Relaxed structures from a DFT study of Cl at the coincidence interface of Cu(111) with Al-terminated wurtzite AlN(0001)

They can include metastable forms and reference structures, such as a clean host or a free molecule. Learned potentials proposed many of the starting structures, and made any amorphous part.

A slab (Al36ClCu91N36, net moment 0.8 μB), relaxed in r2SCAN with the first 31 atoms held:
164
Lattice="8.849 2.1896 0 -6.3207 6.5687 0 0 0 35.53" pbc="T T F"
Al -0.415 1.694 14.159
Al 2.531 2.423 14.184
Al 5.483 3.157 14.184
Al -2.521 3.886 14.184
Al 0.422 4.619 14.184
Al 3.371 5.346 14.184
Al -4.636 6.073 14.159
Al -1.685 6.801 14.184
Al 1.267 7.539 14.159
N 2.531 8.751 14.692
N -2.099 2.185 14.769
N 0.847 2.913 14.765
N 3.795 3.642 14.85
N 1.684 5.836 14.769
N 4.637 6.56 14.765
N -3.369 7.286 14.769
N -0.42 8.023 14.765
N -1.261 5.102 14.871
Cu 2.531 8.751 16.649
Cu 6.308 2.038 16.653
Cu -1.423 2.163 16.673
Cu 3.805 2.225 16.668
Cu 1.149 2.268 16.653
Cu -0.071 4.347 16.747
Cu 2.562 4.343 16.668
Cu -2.511 4.448 16.747
Cu 5.018 4.36 16.668
Cu 1.365 6.431 16.673
Cu -1.203 6.511 16.747
Cu 3.928 6.621 16.653
Cu -3.726 6.712 16.673
Cl -3.815 7.094 4.464
Al -2.098 2.213 6.498
Al 3.793 3.673 6.5
Al -1.199 5.07 6.539
Al -0.42 8.012 6.54
Al 0.84 2.997 6.631
Al 1.655 5.759 6.573
Al -3.385 7.292 6.57
Al 4.643 6.541 6.959
Al 2.525 8.751 6.987
N -0.407 1.729 7.207
N 2.529 2.431 7.179
N 5.493 3.165 7.183
N -2.499 3.894 7.246
N -1.699 6.788 7.162
N 1.263 7.493 7.212
N 3.348 5.341 7.27
N -4.617 6.076 7.282
N 0.416 4.63 7.358
Al 2.539 2.432 9.115
Al 5.481 3.158 9.106
Al -1.684 6.801 9.102
Al -0.425 1.735 9.173
Al -2.495 3.882 9.177
Al 0.422 4.621 9.221
Al 3.351 5.322 9.191
Al -4.608 6.087 9.228
Al 1.239 7.5 9.173
N 2.97 0.74 9.743
N 3.801 3.63 9.742
N 4.643 6.548 9.728
N -0.434 8.021 9.726
N 2.516 8.754 9.685
N 0.863 2.909 9.763
N 6.739 4.368 9.751
N -1.269 5.118 9.772
N 1.69 5.832 9.793
Al 0.856 2.911 11.681
Al 3.798 3.634 11.658
Al 6.74 4.371 11.673
Al -1.266 5.11 11.677
Al 1.686 5.831 11.697
Al 4.641 6.551 11.674
Al -3.355 7.301 11.668
Al -0.43 8.024 11.658
Al 2.522 8.754 11.66
N -0.419 1.698 12.228
N -4.631 6.075 12.208
N 1.259 7.54 12.228
N 2.541 2.428 12.266
N 5.476 3.157 12.259
N -2.523 3.889 12.261
N 0.416 4.613 12.266
N 3.377 5.334 12.258
N -1.68 6.805 12.268
Cu 5.04 1.444 18.731
Cu -0.02 1.452 18.685
Cu 2.5 1.491 18.713
Cu 3.796 3.642 18.737
Cu 6.307 3.594 18.712
Cu 1.27 3.663 18.73
Cu 2.581 5.84 18.712
Cu 5.077 5.818 18.73
Cu -5.041 5.851 18.685
Cu 1.279 8 18.685
Cu -1.272 3.618 18.765
Cu 0.029 5.833 18.765
Cu -2.539 5.853 18.765
Cu 1.262 0.717 20.781
Cu -2.529 2.895 20.805
Cu 0.007 2.903 20.798
Cu 2.529 2.911 20.802
Cu 5.056 2.904 20.802
Cu 7.588 2.902 20.78
Cu -3.795 5.094 20.798
Cu -1.261 5.096 20.809
Cu 1.278 5.101 20.805
Cu 3.798 5.097 20.802
Cu -2.535 7.294 20.806
Cu 0.002 7.292 20.798
Cu 2.533 7.29 20.78
Cu 2.526 8.743 22.849
Cu -1.264 2.171 22.857
Cu 1.264 2.171 22.858
Cu 3.79 2.175 22.867
Cu 6.319 2.175 22.858
Cu -2.531 4.361 22.863
Cu 0.001 4.362 22.863
Cu 2.529 4.362 22.867
Cu 5.054 4.362 22.867
Cu -3.797 6.553 22.857
Cu -1.267 6.554 22.863
Cu 1.264 6.555 22.857
Cu 3.788 6.553 22.858
Cu -0.005 1.445 24.921
Cu 2.523 1.445 24.925
Cu 5.053 1.447 24.926
Cu -1.269 3.635 24.924
Cu 1.26 3.634 24.926
Cu 3.788 3.635 24.932
Cu 6.317 3.636 24.925
Cu -5.063 5.826 24.921
Cu -2.534 5.825 24.923
Cu -0.004 5.825 24.923
Cu 2.523 5.826 24.925
Cu 5.05 5.826 24.926
Cu 1.26 8.016 24.921
Cu 1.256 0.71 26.981
Cu -2.536 2.9 26.982
Cu -0.008 2.899 26.981
Cu 2.52 2.899 26.984
Cu 5.05 2.9 26.984
Cu 7.578 2.9 26.981
Cu -3.802 5.09 26.981
Cu -1.273 5.09 26.98
Cu 1.256 5.089 26.981
Cu 3.784 5.09 26.984
Cu -2.536 7.279 26.982
Cu -0.007 7.279 26.981
Cu 2.52 7.279 26.981
Cu -1.271 2.169 29.023
Cu 1.257 2.168 29.024
Cu 3.786 2.169 29.025
Cu 6.315 2.169 29.024
Cu -2.536 4.359 29.022
Cu -0.008 4.358 29.022
Cu 2.52 4.358 29.025
Cu 5.05 4.359 29.024
Cu -3.8 6.548 29.023
Cu -1.271 6.548 29.022
Cu 1.256 6.548 29.023
Cu 3.785 6.548 29.024
Cu 2.521 8.737 29.024

A slab (Al36Cu91N36, net moment 1.8 μB), relaxed in r2SCAN with the first 31 atoms held:
163
Lattice="8.849 2.1896 0 -6.3207 6.5687 0 0 0 35.53" pbc="T T F"
Al -0.415 1.694 14.159
Al 2.531 2.423 14.184
Al 5.483 3.157 14.184
Al -2.521 3.886 14.184
Al 0.422 4.619 14.184
Al 3.371 5.346 14.184
Al -4.636 6.073 14.159
Al -1.685 6.801 14.184
Al 1.267 7.539 14.159
N 2.531 8.751 14.692
N -2.099 2.185 14.769
N 0.847 2.913 14.765
N 3.795 3.642 14.85
N 1.684 5.836 14.769
N 4.637 6.56 14.765
N -3.369 7.286 14.769
N -0.42 8.023 14.765
N -1.261 5.102 14.871
Cu 2.531 8.751 16.649
Cu 6.308 2.038 16.653
Cu -1.423 2.163 16.673
Cu 3.805 2.225 16.668
Cu 1.149 2.268 16.653
Cu -0.071 4.347 16.747
Cu 2.562 4.343 16.668
Cu -2.511 4.448 16.747
Cu 5.018 4.36 16.668
Cu 1.365 6.431 16.673
Cu -1.203 6.511 16.747
Cu 3.928 6.621 16.653
Cu -3.726 6.712 16.673
Al 3 0.772 6.547
Al 3.783 3.604 6.503
Al 6.733 4.382 6.519
Al -1.231 5.113 6.538
Al 1.635 5.782 6.542
Al 0.873 2.954 6.613
Al -0.459 8 6.584
Al 4.653 6.54 6.922
Al 8.84 2.193 7.009
N -0.421 1.736 7.211
N 5.485 3.156 7.21
N -2.493 3.887 7.237
N 3.349 5.33 7.195
N -4.601 6.093 7.195
N 1.25 7.507 7.209
N 2.527 2.425 7.269
N 0.408 4.611 7.292
N -1.692 6.785 7.264
Al 5.478 3.157 9.127
Al 3.349 5.317 9.149
Al -0.428 1.744 9.172
Al 2.536 2.429 9.162
Al -2.492 3.881 9.167
Al 0.418 4.615 9.177
Al -4.594 6.095 9.198
Al -1.683 6.801 9.159
Al 1.233 7.503 9.17
N 4.637 6.55 9.693
N 2.526 8.755 9.654
N 2.965 0.733 9.771
N 5.893 1.458 9.75
N 0.853 2.917 9.77
N 3.801 3.641 9.752
N 6.736 4.37 9.755
N -1.261 5.105 9.775
N 1.689 5.825 9.762
Al 0.852 2.916 11.683
Al 3.798 3.64 11.664
Al 6.739 4.372 11.675
Al -1.261 5.104 11.678
Al 1.686 5.827 11.68
Al 4.637 6.551 11.661
Al -3.359 7.296 11.684
Al -0.426 8.026 11.672
Al 2.527 8.753 11.652
N -0.419 1.695 12.224
N -4.634 6.07 12.208
N 1.265 7.537 12.22
N 2.54 2.43 12.265
N 5.475 3.16 12.263
N -2.528 3.889 12.256
N 0.419 4.616 12.269
N 3.375 5.339 12.253
N -1.678 6.801 12.269
Cu 5.04 1.444 18.731
Cu -0.02 1.452 18.685
Cu 2.499 1.49 18.713
Cu 3.795 3.642 18.737
Cu 6.307 3.594 18.712
Cu 1.27 3.663 18.73
Cu 2.581 5.84 18.712
Cu 5.077 5.817 18.73
Cu -5.042 5.851 18.685
Cu 1.279 8 18.685
Cu -1.273 3.618 18.765
Cu 0.029 5.833 18.765
Cu -2.54 5.853 18.765
Cu 1.261 0.717 20.781
Cu -2.529 2.894 20.805
Cu 0.006 2.903 20.798
Cu 2.528 2.91 20.802
Cu 5.055 2.904 20.802
Cu 7.588 2.902 20.78
Cu -3.795 5.093 20.798
Cu -1.262 5.096 20.809
Cu 1.277 5.1 20.805
Cu 3.798 5.096 20.802
Cu -2.535 7.294 20.806
Cu 0.002 7.291 20.797
Cu 2.533 7.289 20.78
Cu 2.526 8.742 22.849
Cu -1.265 2.171 22.857
Cu 1.263 2.171 22.858
Cu 3.789 2.174 22.867
Cu 6.319 2.175 22.858
Cu -2.532 4.361 22.863
Cu 0 4.362 22.863
Cu 2.528 4.362 22.867
Cu 5.053 4.361 22.867
Cu -3.798 6.552 22.857
Cu -1.267 6.553 22.863
Cu 1.263 6.554 22.857
Cu 3.788 6.553 22.858
Cu -0.006 1.444 24.921
Cu 2.522 1.444 24.925
Cu 5.052 1.446 24.926
Cu -1.27 3.634 24.924
Cu 1.259 3.633 24.926
Cu 3.787 3.635 24.932
Cu 6.316 3.636 24.925
Cu -5.064 5.825 24.921
Cu -2.535 5.824 24.923
Cu -0.005 5.825 24.923
Cu 2.522 5.825 24.925
Cu 5.05 5.825 24.926
Cu 1.259 8.015 24.921
Cu 1.255 0.709 26.981
Cu -2.537 2.9 26.982
Cu -0.009 2.899 26.981
Cu 2.519 2.899 26.984
Cu 5.049 2.899 26.984
Cu 7.577 2.899 26.981
Cu -3.803 5.09 26.981
Cu -1.273 5.089 26.98
Cu 1.255 5.089 26.982
Cu 3.783 5.089 26.984
Cu -2.537 7.279 26.982
Cu -0.008 7.279 26.981
Cu 2.519 7.278 26.981
Cu -1.272 2.168 29.023
Cu 1.256 2.167 29.025
Cu 3.785 2.168 29.025
Cu 6.314 2.169 29.024
Cu -2.537 4.358 29.022
Cu -0.009 4.357 29.022
Cu 2.519 4.358 29.025
Cu 5.049 4.358 29.024
Cu -3.8 6.547 29.023
Cu -1.272 6.548 29.022
Cu 1.256 6.547 29.023
Cu 3.784 6.548 29.024
Cu 2.52 8.737 29.024

A slab (Al36Cu91N36, net moment 0.2 μB), relaxed in r2SCAN with the first 31 atoms held:
163
Lattice="8.849 2.1896 0 -6.3207 6.5687 0 0 0 35.53" pbc="T T F"
Al -0.415 1.694 14.159
Al 2.531 2.423 14.184
Al 5.483 3.157 14.184
Al -2.521 3.886 14.184
Al 0.422 4.619 14.184
Al 3.371 5.346 14.184
Al -4.636 6.073 14.159
Al -1.685 6.801 14.184
Al 1.267 7.539 14.159
N 2.531 8.751 14.692
N -2.099 2.185 14.769
N 0.847 2.913 14.765
N 3.795 3.642 14.85
N 1.684 5.836 14.769
N 4.637 6.56 14.765
N -3.369 7.286 14.769
N -0.42 8.023 14.765
N -1.261 5.102 14.871
Cu 2.531 8.751 16.649
Cu 6.308 2.038 16.653
Cu -1.423 2.163 16.673
Cu 3.805 2.225 16.668
Cu 1.149 2.268 16.653
Cu -0.071 4.347 16.747
Cu 2.562 4.343 16.668
Cu -2.511 4.448 16.747
Cu 5.018 4.36 16.668
Cu 1.365 6.431 16.673
Cu -1.203 6.511 16.747
Cu 3.928 6.621 16.653
Cu -3.726 6.712 16.673
Al 3.78 3.701 6.49
Al -1.245 5.037 6.512
Al 2.531 8.751 6.506
Al -2.09 2.23 6.574
Al 0.811 2.947 6.574
Al 1.713 5.797 6.594
Al 4.632 6.52 6.593
Al -3.391 7.287 6.926
Al -0.397 8.029 6.925
N -0.416 1.687 7.225
N 2.525 2.453 7.191
N 5.473 3.183 7.19
N -4.651 6.045 7.226
N -1.675 6.776 7.183
N 1.297 7.516 7.226
N -2.532 3.901 7.266
N 0.422 4.632 7.267
N 3.374 5.344 7.284
Al -0.418 1.695 9.144
Al 2.522 2.461 9.149
Al 5.473 3.192 9.149
Al -2.527 3.887 9.162
Al 0.424 4.617 9.162
Al 3.373 5.344 9.172
Al -4.656 6.047 9.172
Al -1.674 6.771 9.178
Al 1.3 7.522 9.172
N -3.371 7.295 9.683
N -0.419 8.027 9.685
N -2.103 2.184 9.751
N 0.844 2.913 9.752
N 3.796 3.641 9.756
N -1.259 5.094 9.768
N 1.689 5.825 9.771
N 4.639 6.554 9.771
N 2.53 8.755 9.755
Al -2.103 2.186 11.671
Al 0.846 2.914 11.672
Al 3.795 3.642 11.669
Al -1.26 5.097 11.675
Al 1.686 5.827 11.682
Al 4.639 6.556 11.683
Al -3.369 7.293 11.655
Al -0.42 8.027 11.656
Al 2.53 8.755 11.675
N -0.419 1.702 12.239
N -4.625 6.077 12.229
N -1.682 6.806 12.241
N 1.258 7.535 12.229
N 2.537 2.424 12.252
N 5.478 3.157 12.252
N -2.522 3.888 12.268
N 0.419 4.614 12.268
N 3.373 5.337 12.267
Cu 5.039 1.443 18.731
Cu -0.021 1.45 18.685
Cu 2.498 1.489 18.713
Cu 3.794 3.641 18.737
Cu 6.306 3.593 18.712
Cu 1.269 3.662 18.731
Cu -5.043 5.85 18.685
Cu 2.58 5.839 18.713
Cu 5.076 5.816 18.73
Cu 1.278 7.999 18.685
Cu -1.274 3.617 18.765
Cu 0.028 5.832 18.766
Cu -2.541 5.852 18.765
Cu 1.26 0.715 20.782
Cu -2.531 2.892 20.805
Cu 0.004 2.901 20.798
Cu 2.526 2.908 20.802
Cu 5.053 2.902 20.802
Cu 7.586 2.9 20.78
Cu -3.797 5.091 20.798
Cu -1.264 5.094 20.81
Cu 1.275 5.098 20.805
Cu 3.796 5.094 20.802
Cu -2.537 7.292 20.806
Cu 0 7.289 20.798
Cu 2.531 7.287 20.781
Cu 2.523 8.739 22.849
Cu -1.268 2.168 22.857
Cu 1.261 2.168 22.858
Cu 3.787 2.171 22.867
Cu 6.316 2.172 22.858
Cu -2.535 4.358 22.863
Cu -0.002 4.359 22.863
Cu 2.525 4.359 22.867
Cu 5.05 4.359 22.867
Cu -3.8 6.549 22.857
Cu 3.785 6.55 22.858
Cu -1.27 6.551 22.863
Cu 1.26 6.552 22.857
Cu -0.009 1.441 24.921
Cu 2.519 1.441 24.926
Cu 5.049 1.442 24.926
Cu -1.273 3.631 24.924
Cu 1.256 3.63 24.926
Cu 3.784 3.631 24.932
Cu 6.313 3.632 24.926
Cu -5.067 5.822 24.921
Cu -2.538 5.821 24.923
Cu -0.008 5.821 24.923
Cu 2.519 5.822 24.926
Cu 5.046 5.822 24.926
Cu 1.256 8.011 24.921
Cu 1.251 0.705 26.981
Cu -2.541 2.896 26.982
Cu -0.012 2.895 26.981
Cu 2.516 2.895 26.984
Cu 5.045 2.895 26.984
Cu 7.574 2.895 26.981
Cu -3.806 5.085 26.981
Cu -1.277 5.085 26.98
Cu 1.251 5.085 26.981
Cu 3.779 5.085 26.984
Cu -2.541 7.275 26.982
Cu -0.012 7.275 26.981
Cu 2.515 7.274 26.981
Cu -1.276 2.164 29.023
Cu 1.252 2.163 29.024
Cu 3.781 2.164 29.025
Cu 6.31 2.164 29.024
Cu -2.541 4.354 29.022
Cu -0.013 4.353 29.022
Cu 2.516 4.354 29.025
Cu 5.045 4.354 29.024
Cu -3.804 6.543 29.023
Cu -1.276 6.543 29.022
Cu 1.252 6.543 29.023
Cu 3.78 6.544 29.024
Cu 2.516 8.732 29.024
